Relaxed structures: Immm RbO(011) on P63/mmc WSe2(0001)

6 cells of RbO(011) on 12 of WSe2(0001), with [11-1] along [1-210]; the film is strained by +0.9% and −2.0% in the plane and +0.6% along its normal. The learned potential PET-MAD placed the film on the substrate, for up to three pairs of terminations. DFT then relaxed up to 6 Å on each side of the interface, with the rest of the substrate held and the rest of the film rigid, and the same atoms of each slab alone.

The interface (48 O, 48 Rb, 96 Se and 48 W atoms), relaxed in r2SCAN+rVV10:
240
Lattice="-4.949 -8.5719 0 9.8979 -5.7146 0 0 0 56" pbc="T T F"
Se 1.656 -10.484 6.757
Se 4.955 -10.484 6.757
Se -3.293 -7.626 6.757
Se 0.006 -7.626 6.757
Se 3.306 -7.626 6.757
Se 6.605 -7.626 6.757
Se -1.643 -4.769 6.757
Se 1.656 -4.769 6.757
Se 4.955 -4.769 6.757
Se 8.255 -4.769 6.757
Se 0.006 -1.912 6.757
Se 3.306 -1.912 6.757
W 4.953 -12.388 8.421
W 0.004 -9.531 8.421
W 3.303 -9.531 8.421
W 6.602 -9.531 8.421
W -1.646 -6.674 8.421
W 1.653 -6.674 8.421
W 4.953 -6.674 8.421
W 8.252 -6.674 8.421
W 0.004 -3.817 8.421
W 3.303 -3.817 8.421
W 6.602 -3.817 8.421
W 1.653 -0.959 8.421
Se 1.653 -10.484 10.081
Se 4.953 -10.484 10.081
Se -3.296 -7.627 10.081
Se 0.004 -7.627 10.081
Se 3.303 -7.627 10.081
Se 6.603 -7.627 10.081
Se -1.646 -4.769 10.081
Se 1.653 -4.769 10.081
Se 4.953 -4.769 10.081
Se 8.252 -4.769 10.081
Se 0.004 -1.912 10.081
Se 3.303 -1.912 10.081
Se 4.949 -12.382 13.397
Se 0 -9.524 13.397
Se 3.299 -9.524 13.397
Se 6.599 -9.524 13.397
Se -1.65 -6.667 13.397
Se 1.65 -6.667 13.397
Se 4.949 -6.667 13.397
Se 8.248 -6.667 13.397
Se 0 -3.81 13.397
Se 3.299 -3.81 13.397
Se 6.599 -3.81 13.397
Se 1.65 -0.952 13.397
W 1.65 -10.477 15.063
W 4.949 -10.477 15.063
W -3.299 -7.619 15.063
W 0 -7.619 15.063
W 3.299 -7.619 15.063
W 6.599 -7.619 15.063
W -1.65 -4.762 15.063
W 1.65 -4.762 15.063
W 4.949 -4.762 15.063
W 8.248 -4.762 15.063
W 0 -1.905 15.063
W 3.299 -1.905 15.063
Se 4.949 -12.382 16.73
Se 0 -9.524 16.73
Se 3.299 -9.524 16.73
Se 6.599 -9.524 16.73
Se -1.65 -6.667 16.73
Se 1.65 -6.667 16.73
Se 4.949 -6.667 16.73
Se 8.248 -6.667 16.73
Se 0 -3.81 16.73
Se 3.299 -3.81 16.73
Se 6.599 -3.81 16.73
Se 1.65 -0.952 16.73
Se 1.65 -10.477 19.939
Se 4.949 -10.477 19.939
Se -3.299 -7.619 19.939
Se 0 -7.619 19.939
Se 3.299 -7.619 19.939
Se 6.599 -7.619 19.939
Se -1.65 -4.762 19.939
Se 1.65 -4.762 19.939
Se 4.949 -4.762 19.939
Se 8.248 -4.762 19.939
Se 0 -1.905 19.939
Se 3.299 -1.905 19.939
W 4.949 -12.382 21.605
W 0 -9.524 21.605
W 3.299 -9.524 21.605
W 6.599 -9.524 21.605
W -1.65 -6.667 21.605
W 1.65 -6.667 21.605
W 4.949 -6.667 21.605
W 8.248 -6.667 21.605
W 0 -3.81 21.605
W 3.299 -3.81 21.605
W 6.599 -3.81 21.605
W 1.65 -0.952 21.605
Se 1.65 -10.477 23.271
Se 4.949 -10.477 23.271
Se -3.299 -7.619 23.271
Se 0 -7.619 23.271
Se 3.299 -7.619 23.271
Se 6.599 -7.619 23.271
Se -1.65 -4.762 23.271
Se 1.65 -4.762 23.271
Se 4.949 -4.762 23.271
Se 8.248 -4.762 23.271
Se 0 -1.905 23.271
Se 3.299 -1.905 23.271
Se 4.941 -12.373 26.539
Se -0.02 -9.513 26.537
Se 3.291 -9.515 26.533
Se 6.585 -9.522 26.547
Se 1.632 -6.657 26.54
Se 4.929 -6.664 26.532
Se 8.235 -6.665 26.538
Se -0.019 -3.804 26.547
Se 3.272 -3.8 26.533
Se 6.584 -3.804 26.527
Se 1.629 -0.941 26.542
Se -1.668 -6.658 26.552
W 3.29 -13.326 28.198
W 1.641 -10.467 28.193
W 4.93 -10.471 28.213
W -3.319 -7.614 28.219
W -0.012 -7.609 28.211
W 3.281 -7.613 28.207
W 6.578 -7.612 28.205
W -1.665 -4.753 28.222
W 1.633 -4.756 28.213
W 4.925 -4.755 28.193
W -0.013 -1.899 28.213
W 3.276 -1.898 28.206
Se 6.578 -3.805 29.841
Se 4.927 -12.376 29.885
Se -0.008 -9.528 29.855
Se 3.279 -9.52 29.877
Se 6.577 -9.509 29.881
Se -1.662 -6.665 29.884
Se 1.637 -6.663 29.883
Se 8.223 -6.654 29.862
Se 4.933 -6.649 29.865
Se -0.016 -3.8 29.887
Se 3.291 -3.8 29.872
Se 1.636 -0.946 29.888
Rb 4.304 -7.977 33.138
Rb -3.126 -5.587 33.137
Rb 1.817 -4.651 33.111
Rb 1.866 -12.222 33.232
Rb -0.66 -8.882 33.19
Rb -0.605 -1.308 33.162
O 4.1 -10.674 33.874
O -3.333 -8.295 33.873
O 1.62 -7.352 33.86
O 6.594 -6.39 33.853
O -0.851 -4.031 33.854
O 4.111 -3.044 33.853
O -0.02 -11.008 34.933
O 4.954 -10.049 34.915
O -2.496 -7.671 34.93
O 2.475 -6.722 34.899
O 7.428 -5.79 34.924
O 0.004 -3.413 34.901
Rb 4.718 -12.792 35.496
Rb 2.246 -9.45 35.494
Rb 7.197 -8.519 35.474
Rb -0.233 -6.134 35.489
Rb 4.711 -5.185 35.467
Rb 2.235 -1.858 35.483
Rb -0.017 -10.957 37.802
Rb 4.936 -10.003 37.803
Rb -2.491 -7.623 37.804
Rb 2.46 -6.667 37.802
Rb 7.406 -5.72 37.801
Rb -0.018 -3.337 37.8
O 4.737 -12.709 38.342
O 2.262 -9.375 38.342
O 7.211 -8.423 38.342
O -0.212 -6.042 38.342
O 4.737 -5.089 38.342
O 2.263 -1.756 38.342
O 5.507 -12.17 39.524
O -1.917 -9.789 39.524
O 3.032 -8.836 39.524
O 7.981 -7.884 39.524
O 0.558 -5.503 39.524
O 5.507 -4.55 39.524
Rb 2.838 -11.53 40.056
Rb 0.364 -8.196 40.056
Rb 5.313 -7.244 40.056
Rb -2.111 -4.863 40.056
Rb 2.838 -3.91 40.056
Rb 0.364 -0.577 40.056
Rb 5.555 -12.121 42.377
Rb -1.869 -9.74 42.377
Rb 3.08 -8.787 42.377
Rb 8.03 -7.835 42.377
Rb 0.606 -5.454 42.377
Rb 5.555 -4.501 42.377
O 2.89 -11.472 42.908
O 0.415 -8.139 42.908
O 5.364 -7.186 42.908
O -2.059 -4.805 42.908
O 2.89 -3.853 42.908
O 0.415 -0.519 42.908
O 3.659 -10.934 44.09
O -3.764 -8.552 44.09
O 1.185 -7.6 44.09
O 6.134 -6.648 44.09
O -1.29 -4.267 44.09
O 3.659 -3.314 44.09
Rb 0.991 -10.293 44.622
Rb 5.94 -9.341 44.622
Rb -1.483 -6.96 44.622
Rb 3.466 -6.008 44.622
Rb 8.414 -5.055 44.622
Rb 0.991 -2.674 44.622
Rb 3.685 -10.882 46.945
Rb -3.738 -8.501 46.945
Rb 1.211 -7.548 46.945
Rb 6.16 -6.596 46.945
Rb -1.264 -4.215 46.945
Rb 3.685 -3.263 46.945
O 1.01 -10.269 47.496
O 5.959 -9.316 47.496
O -1.465 -6.935 47.496
O 3.484 -5.983 47.496
O 8.433 -5.03 47.496
O 1.01 -2.649 47.496
O 4.287 -13.004 48.63
O 1.813 -9.67 48.63
O 6.762 -8.718 48.63
O -0.661 -6.337 48.63
O 4.287 -5.384 48.63
O 1.813 -2.051 48.63
Rb 6.572 -11.428 49.206
Rb -0.851 -9.046 49.206
Rb 4.098 -8.094 49.206
Rb 9.047 -7.142 49.206
Rb 1.623 -4.761 49.206
Rb 6.572 -3.808 49.206

The strained slab of Immm RbO(011) alone (48 O and 48 Rb atoms), relaxed in r2SCAN+rVV10:
96
Lattice="-4.949 -8.5719 0 9.8979 -5.7146 0 0 0 30.24" pbc="T T F"
Rb 1.824 -12.259 7.133
Rb -0.652 -8.925 7.132
Rb 4.298 -7.974 7.13
Rb -3.126 -5.594 7.132
Rb 1.823 -4.64 7.129
Rb -0.651 -1.307 7.132
O 4.093 -10.689 7.734
O -3.332 -8.309 7.735
O 1.619 -7.356 7.732
O 6.569 -6.404 7.733
O -0.856 -4.025 7.733
O 4.094 -3.069 7.732
O -0.009 -11.021 8.814
O 4.941 -10.068 8.813
O -2.484 -7.688 8.815
O 2.467 -6.734 8.811
O 7.415 -5.783 8.814
O -0.008 -3.404 8.813
Rb 4.712 -12.802 9.411
Rb 2.239 -9.468 9.409
Rb 7.188 -8.518 9.408
Rb -0.234 -6.138 9.409
Rb 4.713 -5.184 9.407
Rb 2.238 -1.852 9.409
Rb -0.033 -10.957 11.723
Rb 4.916 -10.005 11.724
Rb -2.507 -7.624 11.724
Rb 2.442 -6.671 11.724
Rb 7.39 -5.719 11.723
Rb -0.033 -3.338 11.724
O 4.718 -12.708 12.253
O 2.244 -9.375 12.253
O 7.193 -8.422 12.253
O -0.231 -6.041 12.253
O 4.718 -5.089 12.253
O 2.244 -1.755 12.253
O 5.488 -12.169 13.435
O -1.935 -9.788 13.435
O 3.014 -8.836 13.435
O 7.963 -7.883 13.435
O 0.539 -5.502 13.435
O 5.488 -4.55 13.435
Rb 2.82 -11.529 13.968
Rb 0.345 -8.196 13.968
Rb 5.294 -7.243 13.968
Rb -2.129 -4.862 13.968
Rb 2.82 -3.91 13.968
Rb 0.345 -0.576 13.968
Rb 5.536 -12.12 16.289
Rb -1.887 -9.739 16.289
Rb 3.062 -8.787 16.289
Rb 8.011 -7.834 16.289
Rb 0.587 -5.453 16.289
Rb 5.536 -4.501 16.289
O 2.871 -11.472 16.819
O 0.396 -8.138 16.819
O 5.345 -7.186 16.819
O -2.078 -4.805 16.819
O 2.871 -3.852 16.819
O 0.396 -0.519 16.819
O 3.641 -10.933 18.001
O -3.783 -8.552 18.001
O 1.166 -7.6 18.001
O 6.115 -6.647 18.001
O -1.308 -4.266 18.001
O 3.641 -3.314 18.001
Rb 0.972 -10.293 18.534
Rb 5.921 -9.341 18.534
Rb -1.502 -6.959 18.534
Rb 3.447 -6.007 18.534
Rb 8.396 -5.055 18.534
Rb 0.972 -2.673 18.534
Rb 3.666 -10.882 20.857
Rb -3.757 -8.5 20.857
Rb 1.192 -7.548 20.857
Rb 6.141 -6.596 20.857
Rb -1.283 -4.215 20.857
Rb 3.666 -3.262 20.857
O 0.991 -10.268 21.407
O 5.94 -9.316 21.407
O -1.483 -6.935 21.407
O 3.466 -5.982 21.407
O 8.414 -5.03 21.407
O 0.991 -2.649 21.407
O 4.269 -13.003 22.541
O 1.794 -9.669 22.541
O 6.743 -8.717 22.541
O -0.68 -6.336 22.541
O 4.269 -5.384 22.541
O 1.794 -2.05 22.541
Rb 6.554 -11.427 23.117
Rb -0.87 -9.046 23.117
Rb 4.079 -8.094 23.117
Rb 9.028 -7.141 23.117
Rb 1.605 -4.76 23.117
Rb 6.554 -3.808 23.117
